Relaxed structures from a DFT study of interstitial H near the interface of amorphous Al2O3 on amorphous InGaZn4O7

They can include metastable forms and reference structures, such as a clean host or a free molecule. Learned potentials proposed many of the starting structures, and made any amorphous part.

A periodic cell (Al52Ga11HIn11O155Zn44, net moment 1 μB), relaxed in r2SCAN:
274
Lattice="11 0 0 0 11 0 0 0 25.5228" pbc="T T T"
Al 3.607 1.346 0.029
Zn 3.544 4.421 0.071
O 8.638 7.657 0.132
Zn 0.527 1.343 0.19
O 5.557 3.986 0.19
Zn 5.018 8.631 0.314
Al 10.697 4.633 0.381
Zn 2.231 7.008 0.413
Ga 6.639 0.41 0.509
Zn 10.55 7.995 0.567
O 7.049 9.649 0.555
In 7.088 5.582 0.831
O 3.157 8.869 0.787
O 5.823 7.225 1.387
Zn 8.613 2.119 1.526
O 2.942 5.599 1.455
O 3.955 1.834 1.692
O 10.444 1.491 1.835
O 6.843 1.226 2.139
O 7.731 3.78 2.069
O 10.809 4.477 2.144
O 0.873 7.606 2.138
In 7.721 8.336 2.096
In 5.665 3.052 2.373
O 8.219 6.362 2.492
Zn 4.383 6.488 2.466
Zn 1.328 5.686 2.632
Zn 2.413 8.908 2.672
Zn 10.74 10.817 2.804
O 9.553 9.246 2.914
O 1.677 10.659 3.011
Ga 3.043 0.93 3.068
Zn 0.321 2.736 3.182
O 4.893 4.824 3.319
In 8.898 4.742 3.625
O 6.971 9.498 3.638
Zn 10.608 7.741 3.679
O 3.78 7.891 3.676
O 2.161 2.426 3.782
O 4.393 10.926 3.801
Zn 6.309 0.501 3.871
O 5.437 2.428 4.447
O 1.946 5.46 4.473
Zn 5.285 8.902 4.48
Ga 8.648 9.96 4.584
O 10.182 3.309 4.704
In 3.398 3.824 4.734
O 10.276 0.106 4.767
Zn 5.771 5.719 4.832
O 9.926 6.27 4.902
O 0.964 8.377 4.962
Zn 2.62 7.269 5.15
O 7.676 0.385 5.343
O 7.575 4.964 5.31
Zn 1.005 10.33 5.328
O 6.378 7.36 5.58
Zn 4.346 0.562 5.675
In 0.345 4.809 5.755
O 8.97 8.601 5.778
Zn 9.445 1.559 5.887
Ga 8.161 6.832 5.898
O 4.673 4.659 6.107
O 2.494 0.272 6.168
In 6.463 3.221 6.206
O 5.074 9.763 6.214
O 1.876 3.591 6.648
In 10.758 7.98 6.723
O 3.319 7.729 6.875
Zn 6.669 10.793 6.93
Zn 1.566 1.665 7.024
O 5.439 1.444 7.072
O 8.213 2.421 7.146
Zn 5.413 8.15 7.265
O 0.603 6.167 7.423
Zn 2.918 9.624 7.382
O 0.823 9.573 7.451
O 10.742 1.498 7.564
O 8.798 6.89 7.723
Zn 4.708 5.113 7.99
O 6.266 4.017 8.235
Zn 2.383 6.792 8.242
O 6.78 9.581 8.429
Zn 9.718 2.874 8.51
Ga 2.003 3.848 8.516
Zn 4.26 1.196 8.586
O 5.632 6.743 8.553
Zn 0.08 10.888 8.651
Zn 7.015 2.316 8.789
O 2.594 2.134 8.905
Zn 7.316 5.611 8.862
Zn 10.271 5.716 8.941
O 3.888 10.31 8.938
O 3.144 5.128 9.147
In 8.384 8.498 9.178
O 8.816 4.471 9.333
O 0.425 4.015 9.413
O 9.552 10.151 9.691
O 2.366 7.745 9.858
O 5.712 1.389 9.951
O 8.595 2.045 10.069
Zn 5.716 10.224 10.071
O 10.438 7.163 10.233
O 1.187 10.991 10.269
O 7.546 7.067 10.436
Zn 5.542 7.283 10.403
In 2.862 9.622 10.688
Ga 8.583 0.376 10.817
In 2.168 1.718 10.988
Ga 1.079 7.278 11.049
Ga 8.448 3.685 11.093
Zn 3.478 5.126 11.216
O 6.627 3.917 11.339
O 4.779 8.845 11.252
O 7.209 10.34 11.33
Ga 5.436 2.487 11.386
Zn 0.43 4.41 11.367
Zn 10.81 10.007 11.411
O 3.736 3.207 11.562
Zn 8.996 6.951 11.739
O 3.496 0.325 11.821
O 9.625 4.951 11.832
O 1.709 5.789 12.047
O 4.948 6.147 11.952
O 1.2 8.821 12.046
O 9.78 0.424 12.203
O 0.736 2.676 12.164
O 9.409 8.645 12.656
Zn 6.49 5.317 12.755
O 8.464 2.657 12.876
Zn 4.742 7.851 12.979
Zn 7.756 9.588 13.017
O 5.652 1.63 13.124
Ga 10.191 1.995 13.127
Al 4.132 0.551 13.418
O 8.013 6.236 13.61
Zn 0.023 8.594 13.688
Zn 9.681 5.292 13.784
O 3.017 7.547 13.877
Zn 4.301 3.293 13.996
Al 2.008 6.09 14.009
Ga 7.116 2.44 14.1
Zn 1.577 2.703 14.142
O 6.344 8.327 14.104
O 2.719 4.449 14.227
O 0.23 6.68 14.234
O 3.204 1.684 14.292
O 6.18 4.087 14.315
O 4.232 9.999 14.33
O 0.211 1.264 14.419
O 10.531 3.738 14.386
O 7.217 10.641 14.598
O 1.242 9.635 14.835
Al 2.864 8.937 14.935
Al 7.58 7.322 14.96
Al 5.791 9.769 15.24
Al 0.373 0.011 15.551
O 7.795 1.904 15.752
O 9.041 7.84 15.844
O 9.717 10.438 15.95
Al 8.132 0.198 15.963
Al 5.889 4.782 16.034
O 4.354 5.716 15.999
O 1.84 6.036 16.002
O 4.581 3.267 16.134
Al 10.749 3.78 16.104
Al 2.973 4.444 16.132
Al 0.197 6.721 16.059
O 6.848 6.375 16.235
O 1.488 3.273 16.257
O 5.32 0.179 16.542
O 10.097 5.43 16.575
O 3.187 8.441 16.588
O 6.351 8.915 16.695
O 7.381 4.157 16.964
Al 9.733 8.982 16.96
O 0.909 0.535 17.064
Al 4.822 1.802 17.08
O 0.331 8.207 17.072
O 9.847 2.859 17.235
Al 3.486 6.515 17.381
Al 1.604 2.01 17.522
Al 7.948 2.542 17.515
Al 8.506 5.411 17.488
O 7.73 0.037 17.714
Al 6.402 7.482 17.789
Al 1.924 8.682 17.826
O 3.275 1.556 17.933
O 3.071 4.74 17.923
Al 6.069 10.269 17.964
O 6.146 2.345 18.194
O 5 6.59 18.427
O 7.762 6.627 18.564
O 2.408 7.218 18.621
O 9.476 9.454 18.66
O 1.079 2.95 18.924
O 2.215 10.058 18.852
O 8.767 1.922 19.098
Al 10.178 3.095 19.088
O 9.149 4.594 19.053
O 5.98 8.849 19.076
Al 8.929 0.16 19.229
O 5.077 0.155 19.32
Al 3.318 0.375 19.255
Al 2.493 4.194 19.465
Al 5.715 3.11 19.704
O 6.428 4.704 20.035
Al 10.003 8.516 20.042
O 3.914 3.106 20.1
O 1.126 5.308 20.062
Al 8.172 5.643 20.107
Al 5.173 5.952 20.063
O 0.726 8.432 20.16
O 10.669 0.273 20.269
Al 2.015 6.978 20.328
O 9.358 6.991 20.438
Al 1.177 10.165 20.43
O 3.559 5.585 20.637
Al 5.029 8.666 20.559
O 7.75 10.829 20.555
O 2.444 0.443 20.81
Al 6.098 0.365 20.845
O 10.504 3.056 20.943
O 3.303 8.349 20.978
O 5.888 2.087 21.145
O 5.838 7.176 21.181
Al 0.56 4.38 21.415
O 9.494 9.187 21.625
Al 10.73 1.452 21.669
O 5.289 10.011 21.651
Al 4.232 2.631 21.837
O 8.329 5.564 21.975
O 2.167 3.774 22.054
O 1.821 6.65 22.139
Al 9.023 7.324 22.149
Al 8.393 10.495 22.224
O 0.931 10.088 22.378
O 9.23 1.136 22.538
Al 3.263 5.344 22.504
Al 2.332 0.336 22.606
Al 2.968 8.079 22.748
O 3.94 1.173 22.808
O 4.7 4.074 22.814
O 1.046 1.642 22.948
O 6.831 0.344 23.001
O 10.761 4.833 22.955
O 7.63 7.917 23.001
Al 5.956 7.231 23.069
O 4.194 6.827 23.159
Al 8.955 4.617 23.258
O 10.423 7.493 23.256
Al 10.606 9.308 23.384
Al 5.069 10.565 23.381
O 7.614 3.401 23.482
O 3.252 9.848 23.48
Al 7.912 1.648 23.59
Al 0.822 6.392 23.671
Al 1.616 3.286 23.785
O 8.955 9.938 23.886
Al 6.034 4.233 23.962
O 2.25 5.101 24.094
O 5.742 8.87 24.065
O 6.508 5.89 24.194
O 1.931 7.876 24.229
Al 7.743 8.825 24.561
O 2.985 2.772 24.809
Al 2.101 9.585 25.002
O 5.038 0.387 25.09
O 0.283 3.196 25.08
O 9.055 5.113 25.074
H 9.053 6.142 25.146
O 0.283 9.553 25.095
O 7.998 1.438 25.308
O 2.151 0.347 25.435
O 0.343 6.19 25.446

A periodic cell (Al52Ga11HIn11O155Zn44, charge -1), relaxed in r2SCAN:
274
Lattice="11 0 0 0 11 0 0 0 25.5228" pbc="T T T"
Zn 0.406 1.209 0.06
Al 3.825 1.547 0.139
O 5.635 4.049 0.063
O 8.194 7.502 0.099
Al 10.645 4.439 0.305
Zn 2.035 7.116 0.425
Zn 5.072 8.535 0.403
H 10.485 8.772 0.387
Ga 6.788 0.517 0.523
In 7.237 5.647 0.476
O 7.107 9.747 0.606
O 2.574 0.437 0.708
Zn 10.087 7.277 0.767
O 3.217 8.806 0.845
O 2.973 5.66 1.329
Zn 8.664 2.345 1.452
O 5.951 7.14 1.515
O 4.141 2.169 1.746
O 10.421 1.541 1.83
O 6.988 1.38 2.147
O 7.771 4.072 2.055
O 10.845 4.384 2.099
In 7.739 8.382 2.102
O 1.022 7.453 2.24
In 5.807 3.235 2.367
Zn 4.356 6.491 2.41
O 9.06 6.705 2.489
Zn 1.413 5.55 2.57
Ga 3.002 0.887 2.711
Zn 2.389 8.851 2.716
Zn 10.671 10.88 2.779
O 9.505 9.366 3.003
O 1.608 10.59 3.117
Zn 0.338 2.711 3.175
O 4.848 4.872 3.346
In 9.027 4.877 3.599
Zn 10.57 7.733 3.563
O 6.931 9.504 3.644
O 4.349 0.001 3.659
O 2.178 2.338 3.681
O 3.798 7.855 3.703
Zn 6.281 0.558 3.795
O 5.524 2.483 4.398
O 1.97 5.368 4.459
Zn 5.284 8.878 4.453
In 3.442 3.723 4.618
Ga 8.632 9.984 4.619
O 10.206 3.366 4.687
O 10.269 0.153 4.822
Zn 5.703 5.739 4.866
O 0.939 8.362 4.93
O 9.958 6.285 5.098
Zn 2.589 7.215 5.117
Zn 1.067 10.347 5.094
O 7.567 5.024 5.194
O 7.624 0.399 5.331
Zn 4.229 0.503 5.555
O 6.349 7.355 5.621
In 0.383 4.79 5.769
O 8.908 8.626 5.846
Zn 9.415 1.534 5.92
Ga 8.136 6.829 5.931
O 4.617 4.601 6.084
O 2.422 0.19 6.203
In 6.448 3.211 6.169
O 4.999 9.752 6.16
In 10.752 7.944 6.644
O 1.815 3.513 6.663
O 3.275 7.673 6.861
Zn 6.568 10.796 6.876
O 5.328 1.433 6.971
Zn 1.506 1.595 7.045
O 8.196 2.446 7.131
Zn 5.338 8.154 7.258
O 0.587 6.133 7.45
Zn 2.82 9.562 7.396
O 10.692 1.44 7.616
O 0.81 9.375 7.641
O 8.727 6.857 7.758
Zn 4.671 5.104 7.955
O 6.253 4.028 8.185
Zn 2.335 6.781 8.261
O 6.711 9.595 8.397
Zn 4.226 1.147 8.528
Zn 9.714 2.847 8.545
Ga 1.978 3.798 8.515
O 5.586 6.735 8.546
Zn 0.051 10.806 8.655
Zn 6.996 2.345 8.781
O 2.562 2.082 8.897
Zn 7.292 5.614 8.854
Zn 10.243 5.706 8.944
O 3.85 10.267 8.924
O 3.118 5.083 9.124
In 8.313 8.503 9.128
O 8.788 4.453 9.333
O 0.395 3.974 9.409
O 9.49 10.123 9.691
O 5.679 1.388 9.901
O 2.425 7.661 9.918
O 8.554 2.03 10.063
Zn 5.679 10.222 10.066
O 10.443 7.122 10.254
O 1.16 10.956 10.278
O 7.518 7.078 10.424
Zn 5.499 7.271 10.395
In 2.839 9.59 10.69
Ga 8.552 0.364 10.821
In 2.149 1.683 10.983
Ga 8.42 3.669 11.095
Ga 1.078 7.245 11.065
Zn 3.46 5.101 11.204
O 6.596 3.894 11.323
O 4.768 8.837 11.259
O 7.157 10.363 11.342
Ga 5.405 2.459 11.366
Zn 0.399 4.386 11.362
Zn 10.767 9.968 11.406
O 3.707 3.177 11.513
Zn 8.979 6.952 11.722
O 3.491 0.299 11.815
O 9.597 4.931 11.826
O 4.927 6.129 11.942
O 1.692 5.745 12.046
O 1.18 8.801 12.037
O 9.771 0.423 12.181
O 0.725 2.657 12.156
O 9.387 8.657 12.631
Zn 6.469 5.303 12.746
O 8.452 2.638 12.864
Zn 4.725 7.833 12.985
Zn 7.719 9.572 13.013
O 5.638 1.62 13.112
Ga 10.183 1.983 13.126
Al 4.123 0.521 13.417
O 7.994 6.237 13.59
Zn 10.997 8.595 13.687
Zn 9.654 5.279 13.776
O 2.991 7.527 13.859
Zn 4.316 3.265 14.022
Al 1.984 6.061 13.992
Ga 7.111 2.423 14.098
Zn 1.58 2.683 14.134
O 6.331 8.317 14.105
O 2.734 4.424 14.193
O 0.192 6.675 14.185
O 3.203 1.66 14.287
O 6.196 4.079 14.306
O 4.221 9.975 14.345
O 0.21 1.244 14.406
O 10.516 3.728 14.377
O 7.206 10.631 14.599
O 1.236 9.626 14.821
Al 2.847 8.901 14.948
Al 7.572 7.31 14.96
Al 5.784 9.759 15.261
Al 0.373 0 15.552
O 7.797 1.889 15.746
O 9.055 7.83 15.804
O 1.784 5.982 15.922
O 9.715 10.425 15.938
Al 8.127 0.181 15.97
Al 5.899 4.781 16.034
O 4.35 5.712 15.966
Al 0.163 6.715 16.016
O 4.611 3.265 16.118
Al 10.757 3.783 16.097
Al 2.956 4.455 16.103
O 1.493 3.255 16.226
O 6.84 6.375 16.238
O 5.332 0.168 16.55
O 10.089 5.423 16.575
O 3.16 8.374 16.589
O 6.373 8.904 16.704
Al 9.731 8.964 16.949
O 7.398 4.152 16.957
O 0.329 8.185 17.035
O 0.91 0.539 17.058
Al 4.863 1.809 17.072
O 9.848 2.866 17.224
Al 3.538 6.513 17.375
Al 1.627 2.006 17.506
Al 7.971 2.529 17.516
Al 8.527 5.38 17.529
O 7.737 0.028 17.717
Al 6.428 7.473 17.814
O 3.308 1.574 17.893
O 3.062 4.741 17.88
Al 1.895 8.618 17.879
Al 6.09 10.261 17.986
O 6.177 2.356 18.189
O 5.04 6.539 18.416
O 7.808 6.633 18.577
O 2.44 7.148 18.605
O 9.458 9.422 18.639
O 2.323 10.046 18.783
O 1.087 2.965 18.886
O 8.812 1.877 19.084
Al 10.193 3.068 19.085
O 9.143 4.557 19.08
O 5.961 8.831 19.081
Al 3.385 0.383 19.196
Al 8.941 0.114 19.266
O 5.135 0.16 19.33
Al 2.476 4.209 19.426
Al 5.751 3.135 19.7
O 0.759 8.426 19.919
O 3.946 3.202 20.039
Al 10.031 8.476 20.014
O 6.445 4.734 20.055
O 1.13 5.301 20.069
Al 5.158 5.957 20.086
Al 8.211 5.646 20.161
O 10.742 0.208 20.292
Al 2.031 6.981 20.32
Al 1.303 10.121 20.363
O 9.452 6.93 20.471
Al 4.983 8.703 20.569
O 7.779 10.834 20.605
O 2.494 0.562 20.688
O 3.52 5.672 20.663
Al 6.131 0.374 20.905
O 10.528 3.009 20.927
O 3.265 8.39 20.911
O 5.883 2.112 21.13
O 5.764 7.202 21.187
Al 0.559 4.348 21.403
O 9.489 9.133 21.54
Al 10.772 1.406 21.653
O 5.263 10.027 21.702
Al 4.178 2.708 21.779
O 2.17 3.757 22.027
O 8.318 5.626 22.029
O 1.701 6.771 22.162
Al 9.008 7.419 22.17
O 1.437 9.802 22.158
Al 8.514 10.399 22.286
Al 2.445 0.318 22.487
Al 3.234 5.523 22.521
O 9.3 1.079 22.568
O 4.002 1.22 22.725
O 4.641 4.18 22.728
Al 2.634 8.378 22.698
O 1.13 1.546 22.872
O 10.749 4.813 22.926
O 7.537 8.084 22.901
O 6.907 0.3 23.032
Al 5.833 7.369 23.033
O 4.011 7.104 23.181
O 7.544 3.385 23.303
Al 8.936 4.62 23.292
O 10.3 7.458 23.417
Al 5.119 10.653 23.446
Al 7.947 1.67 23.536
Al 1.684 3.219 23.737
Al 0.702 6.323 23.654
O 3.33 10.053 23.713
Al 6.021 4.26 23.804
O 2.235 5.145 24.046
O 6.385 5.949 24.006
O 9.052 9.827 24.004
O 5.743 8.935 24.177
Al 10.72 9.085 24.196
O 1.573 8.197 24.331
Al 7.644 8.852 24.549
O 3.083 2.778 24.73
O 0.651 10.478 24.876
O 0.408 3.068 25.037
O 5.202 0.6 25.091
O 9.025 4.681 25.09
Al 2.312 9.886 25.218
O 8.12 1.537 25.269
O 0.309 6.016 25.444
Zn 3.599 4.492 25.488

A periodic cell (Al52Ga11HIn11O155Zn44, charge -1), relaxed in r2SCAN:
274
Lattice="11 0 0 0 11 0 0 0 25.5228" pbc="T T T"
Al 3.587 1.34 0.013
O 5.508 3.745 0.108
Zn 3.567 4.298 0.134
Zn 0.584 1.356 0.208
Zn 2.305 6.888 0.249
O 8.551 7.719 0.263
Zn 5 8.766 0.332
Ga 6.59 0.484 0.44
Al 10.607 4.596 0.355
In 7.356 5.91 0.42
Zn 10.546 7.905 0.509
O 7.027 9.736 0.521
O 3.114 8.815 0.733
O 2.981 5.597 1.424
O 5.878 7.412 1.394
Zn 8.673 1.999 1.555
O 3.905 1.861 1.661
O 10.545 1.506 1.851
H 7.125 5.197 1.939
O 6.723 1.245 2.064
O 0.782 7.595 2.142
In 7.674 8.479 2.146
O 10.797 4.526 2.158
In 5.867 3.213 2.294
Zn 4.472 6.532 2.375
Zn 1.347 5.73 2.601
Zn 2.331 8.858 2.603
O 8.004 3.367 2.654
O 9.506 9.465 2.893
O 1.734 10.658 2.904
Zn 10.831 10.857 2.858
Ga 3.06 0.942 3.029
Zn 0.356 2.762 3.188
O 4.869 4.854 3.264
O 8.547 6.901 3.325
Zn 10.459 7.784 3.625
O 3.742 7.901 3.614
In 9.05 4.751 3.7
O 6.921 9.642 3.665
O 2.18 2.408 3.818
Zn 6.292 0.631 3.856
O 4.387 10.981 3.853
O 5.455 2.517 4.394
O 2.006 5.438 4.439
Zn 5.201 8.996 4.412
In 3.486 3.804 4.638
Ga 8.65 10.076 4.565
O 10.319 0.156 4.827
O 10.336 3.308 4.792
Zn 5.709 5.732 4.797
O 0.889 8.352 4.926
Zn 2.582 7.297 5.097
O 7.554 5.041 5.229
O 10.076 6.189 5.169
O 7.695 0.496 5.338
Ga 8.115 6.969 5.256
O 6.288 7.422 5.417
Zn 0.921 10.248 5.485
Zn 4.306 0.561 5.712
O 8.93 8.626 5.686
In 0.497 4.783 5.815
Zn 9.505 1.634 5.888
In 6.512 3.266 6.145
O 4.671 4.669 6.09
O 2.463 0.222 6.232
O 5.093 9.788 6.219
O 1.963 3.561 6.702
In 10.666 7.825 6.693
O 3.325 7.731 6.833
Zn 6.683 10.843 6.891
O 5.436 1.501 7.034
Zn 1.598 1.666 7.069
O 8.263 2.496 7.129
Zn 5.434 8.14 7.161
Zn 2.925 9.596 7.397
O 0.73 6.115 7.505
O 0.757 9.457 7.455
O 10.775 1.499 7.613
O 9.001 7.036 7.882
Zn 4.775 5.155 7.965
O 6.354 4.097 8.17
Zn 2.431 6.826 8.258
O 6.838 9.714 8.438
Zn 9.773 2.903 8.529
O 5.718 6.804 8.494
Zn 4.295 1.211 8.57
Ga 2.062 3.878 8.551
Zn 0.105 10.841 8.635
Zn 7.454 5.714 8.706
Zn 7.051 2.39 8.759
O 2.651 2.16 8.948
O 3.909 10.33 8.923
Zn 10.334 5.787 8.99
O 3.235 5.141 9.158
In 8.397 8.576 9.169
O 8.87 4.513 9.321
O 0.485 4.007 9.456
O 9.589 10.182 9.735
O 5.751 1.437 9.919
O 2.473 7.738 9.901
O 8.617 2.08 10.059
Zn 5.767 10.269 10.061
O 1.23 10.989 10.251
O 7.592 7.127 10.442
O 10.559 7.129 10.372
Zn 5.607 7.308 10.369
In 2.917 9.649 10.682
Ga 8.626 0.423 10.835
In 2.18 1.73 10.993
Ga 8.467 3.721 11.065
Ga 1.198 7.29 11.118
Zn 3.542 5.131 11.207
O 4.841 8.875 11.235
O 6.65 3.926 11.335
Ga 5.473 2.488 11.383
Zn 0.461 4.439 11.389
Zn 10.854 10.011 11.412
O 7.229 10.424 11.361
O 3.782 3.219 11.615
Zn 9.046 6.98 11.73
O 3.535 0.354 11.812
O 9.646 4.94 11.845
O 4.997 6.176 11.923
O 1.786 5.776 12.084
O 1.274 8.861 12.075
O 9.853 0.464 12.19
O 0.781 2.699 12.192
Zn 6.521 5.331 12.74
O 9.439 8.68 12.668
O 8.475 2.652 12.87
Zn 4.764 7.867 12.951
Zn 7.772 9.596 13.007
O 5.678 1.63 13.122
Ga 10.212 2.029 13.14
Al 4.163 0.555 13.415
O 8.033 6.251 13.604
Zn 0.051 8.605 13.688
Zn 9.692 5.305 13.783
Zn 4.312 3.3 13.945
O 3.05 7.542 13.879
Al 2.043 6.083 14.021
Ga 7.133 2.448 14.096
O 6.36 8.329 14.09
Zn 1.608 2.683 14.151
O 2.735 4.436 14.243
O 0.254 6.684 14.228
O 3.235 1.674 14.306
O 6.191 4.093 14.302
O 4.249 9.995 14.313
O 0.217 1.276 14.439
O 10.527 3.745 14.387
O 7.228 10.637 14.596
O 1.263 9.645 14.841
Al 2.883 8.939 14.927
Al 7.583 7.321 14.956
Al 5.804 9.762 15.229
Al 0.376 0.009 15.554
O 7.8 1.899 15.752
O 9.04 7.832 15.843
O 9.721 10.429 15.947
Al 8.138 0.193 15.961
Al 5.895 4.776 16.022
O 4.36 5.707 15.996
O 1.854 6.033 15.999
O 4.596 3.259 16.126
Al 10.759 3.778 16.102
Al 2.996 4.42 16.129
Al 0.21 6.716 16.052
O 6.842 6.371 16.222
O 1.495 3.264 16.251
O 5.324 0.168 16.527
O 10.11 5.429 16.581
O 3.195 8.439 16.581
O 6.346 8.898 16.683
O 7.387 4.154 16.955
Al 9.73 8.973 16.958
O 0.895 0.53 17.073
Al 4.824 1.789 17.066
O 0.333 8.207 17.053
O 9.849 2.861 17.227
Al 3.48 6.5 17.371
Al 1.605 2.001 17.516
Al 7.948 2.54 17.509
Al 8.518 5.396 17.498
O 7.727 0.013 17.704
Al 6.401 7.464 17.78
Al 1.923 8.672 17.808
O 3.274 1.534 17.911
O 3.072 4.724 17.915
Al 6.064 10.252 17.951
O 6.147 2.333 18.183
O 4.992 6.582 18.422
O 7.755 6.603 18.563
O 2.387 7.2 18.598
O 9.459 9.424 18.657
O 2.199 10.041 18.839
O 1.079 2.935 18.914
O 8.766 1.903 19.075
Al 10.178 3.075 19.079
O 9.143 4.572 19.055
O 5.98 8.833 19.061
Al 8.922 0.14 19.222
Al 3.301 0.359 19.244
O 5.061 0.132 19.3
Al 2.488 4.185 19.46
Al 5.702 3.092 19.694
O 6.417 4.687 20.028
O 1.104 5.287 20.033
O 3.899 3.084 20.07
Al 8.16 5.603 20.127
Al 5.162 5.935 20.056
O 0.696 8.411 20.145
Al 9.967 8.487 20.052
O 10.644 0.25 20.25
Al 1.988 6.955 20.303
Al 1.151 10.144 20.415
O 9.322 6.965 20.454
Al 5.01 8.648 20.532
O 7.734 10.822 20.539
O 3.542 5.569 20.61
Al 6.08 0.348 20.828
O 2.414 0.424 20.792
O 10.497 3.031 20.919
O 3.281 8.331 20.937
O 5.861 2.063 21.122
O 5.833 7.168 21.166
Al 0.547 4.359 21.396
O 9.446 9.16 21.622
O 5.283 9.985 21.627
Al 10.718 1.432 21.655
Al 4.196 2.612 21.813
O 2.157 3.762 22.027
O 8.348 5.508 21.998
O 1.788 6.625 22.104
Al 8.992 7.264 22.178
Al 8.378 10.491 22.211
O 0.895 10.074 22.358
O 9.22 1.117 22.521
Al 3.249 5.326 22.493
Al 2.304 0.323 22.6
Al 2.925 8.067 22.705
O 3.929 1.137 22.758
O 4.665 4.056 22.766
O 1.028 1.637 22.916
O 10.771 4.787 22.945
O 6.818 0.322 22.994
Al 5.912 7.229 23.047
O 4.157 6.834 23.117
O 7.621 7.837 23.084
O 10.4 7.472 23.248
Al 8.941 4.541 23.314
Al 5.031 10.547 23.348
O 7.532 3.342 23.37
Al 10.579 9.283 23.375
O 3.223 9.817 23.435
Al 7.901 1.635 23.576
Al 0.778 6.346 23.642
Al 1.596 3.295 23.773
Al 5.983 4.124 23.948
O 8.932 9.921 23.872
O 5.722 8.868 24.045
O 2.253 5.103 24.081
O 6.386 5.821 24.105
O 1.884 7.856 24.175
Al 7.693 8.87 24.572
O 2.977 2.736 24.735
Al 2.062 9.549 24.973
O 4.985 0.351 25.051
O 0.356 3.186 25.118
O 9.021 4.764 25.081
O 0.249 9.507 25.08
O 8.026 1.452 25.298
O 2.144 0.317 25.355
O 0.317 6.146 25.422
